Relaxed crystal structures

TlAgMoS4 (I-4), relaxed in r2SCAN+rVV10:
{"group": "I-4", "cell": {"a": 7.754, "c": 5.787}, "sites": [["Mo", "2a", 0, 0, 0], ["Ag", "2b", 0, 0, 0.5], ["Tl", "2c", 0, 0.5, 0.25], ["S", "8g", 0.2012, 0.1304, 0.2068]]}

RbAgMoS4 (I-4), relaxed in r2SCAN+rVV10:
{"group": "I-4", "cell": {"a": 7.959, "c": 5.76}, "sites": [["Mo", "2a", 0, 0, 0], ["Ag", "2b", 0, 0, 0.5], ["Rb", "2c", 0, 0.5, 0.25], ["S", "8g", 0.2029, 0.1162, 0.2076]]}

AgMo2AsS3 (Pm), relaxed in r2SCAN+rVV10:
{"group": "Pm", "cell": {"a": 5.593, "b": 3.218, "c": 7.741, "beta": 101.42}, "sites": [["Mo", "1a", 0, 0, 0], ["Mo", "1b", 0.4921, 0.5, -0.0046], ["As", "1a", 0.7256, 0, 0.2209], ["S", "1b", 0.2203, 0.5, 0.2023], ["S", "1a", 0.6121, 0, 0.7984], ["S", "1b", 0.1031, 0.5, 0.7961], ["Ag", "1b", 0.8648, 0.5, 0.4938]]}

AgMo2AsS3 (Pm), relaxed in r2SCAN+rVV10:
{"group": "Pm", "cell": {"a": 5.605, "b": 3.217, "c": 7.929, "beta": 98.32}, "sites": [["Mo", "1a", 0, 0, 0], ["Mo", "1b", 0.4831, 0.5, -0.0058], ["As", "1a", 0.7001, 0, 0.2085], ["S", "1b", 0.2029, 0.5, 0.1969], ["S", "1a", 0.6244, 0, 0.8096], ["S", "1b", 0.1124, 0.5, 0.7987], ["Ag", "1a", 0.6786, 0, 0.5149]]}

LiMo2AsS3 (Pm), relaxed in r2SCAN+rVV10:
{"group": "Pm", "cell": {"a": 5.589, "b": 3.238, "c": 7.478, "beta": 102.96}, "sites": [["Mo", "1a", 0, 0, 0], ["Mo", "1b", 0.4965, 0.5, -0.0026], ["As", "1a", 0.7352, 0, 0.2331], ["S", "1b", 0.2285, 0.5, 0.2107], ["S", "1a", 0.6023, 0, 0.7917], ["S", "1b", 0.1013, 0.5, 0.7864], ["Li", "1a", 0.8672, 0, 0.5773]]}

MoAgAsS (P-6m2), relaxed in r2SCAN+rVV10:
{"group": "P-6m2", "cell": {"a": 3.182, "c": 16.55}, "sites": [["Mo", "1c", "1/3", "2/3", 0], ["Mo", "1d", "1/3", "2/3", 0.5], ["As", "2g", 0, 0, 0.1044], ["Ag", "2g", 0, 0, 0.2562], ["S", "2g", 0, 0, 0.405]]}

MoAgAsS (P63mc), relaxed in r2SCAN+rVV10:
{"group": "P6_3mc", "cell": {"a": 3.269, "c": 16.07}, "sites": [["Mo", "2b", "1/3", "2/3", 0], ["As", "2a", 0, 0, 0.1035], ["Ag", "2a", 0, 0, 0.2576], ["S", "2a", 0, 0, 0.4079]]}

MoAgAsS (P-3m1), relaxed in r2SCAN+rVV10:
{"group": "P-3m1", "cell": {"a": 3.269, "c": 16.066}, "sites": [["Ag", "1a", 0, 0, 0], ["Ag", "1b", 0, 0, 0.5], ["As", "2c", 0, 0, 0.1554], ["Mo", "2d", "1/3", "2/3", 0.2599], ["S", "2c", 0, 0, 0.3515]]}

MoAgAsS (P63mc), relaxed in r2SCAN:
{"group": "P6_3mc", "cell": {"a": 3.292, "c": 16.092}, "sites": [["Mo", "2b", "1/3", "2/3", 0], ["As", "2a", 0, 0, 0.103], ["Ag", "2a", 0, 0, 0.2576], ["S", "2a", 0, 0, 0.4084]]}

MoAgSbS (P63mc), relaxed in r2SCAN+rVV10:
{"group": "P6_3mc", "cell": {"a": 3.372, "c": 16.678}, "sites": [["Mo", "2b", "1/3", "2/3", 0], ["Sb", "2a", 0, 0, 0.1127], ["Ag", "2a", 0, 0, 0.271], ["S", "2a", 0, 0, 0.4153]]}

CsAgMoS4 (I-4), relaxed in r2SCAN+rVV10:
{"group": "I-4", "cell": {"a": 8.155, "c": 5.753}, "sites": [["Mo", "2a", 0, 0, 0], ["Ag", "2b", 0, 0, 0.5], ["Cs", "2c", 0, 0.5, 0.25], ["S", "8g", 0.201, 0.108, 0.208]]}

Ag2GeMo2S3 (Pm), relaxed in r2SCAN+rVV10:
{"group": "Pm", "cell": {"a": 5.574, "b": 3.216, "c": 8.038, "beta": 88.88}, "sites": [["Mo", "1a", 0, 0, 0], ["Mo", "1b", 0.4863, 0.5, -0.002], ["Ge", "1a", 0.6528, 0, 0.2143], ["S", "1b", 0.1568, 0.5, 0.1919], ["S", "1a", 0.6677, 0, 0.8192], ["S", "1b", 0.1597, 0.5, 0.8052], ["Ag", "1a", 0.6534, 0, 0.5183], ["Ag", "1b", 0.178, 0.5, 0.4991]]}

CsAgMoS4 (P4/n), relaxed in r2SCAN+rVV10:
{"group": "P4/n", "origin": 1, "cell": {"a": 8.189, "c": 5.734}, "sites": [["Mo", "2a", 0, 0, 0], ["Ag", "2b", 0, 0, 0.5], ["Cs", "2c", 0, 0.5, 0.2817], ["S", "8g", 0.202, 0.1038, 0.2091]]}

CsAgMoS4 (P2), relaxed in r2SCAN+rVV10:
{"group": "P2", "cell": {"a": 5.462, "b": 5.502, "c": 7.805, "beta": 112.47}, "sites": [["Mo", "1a", 0, 0, 0], ["Ag", "1c", 0.5, 0.5206, 0], ["Cs", "1b", 0, 0.2769, 0.5], ["S", "2e", 0.3262, 0.2284, 0.1791], ["S", "2e", 0.8831, 0.7794, 0.1912]]}
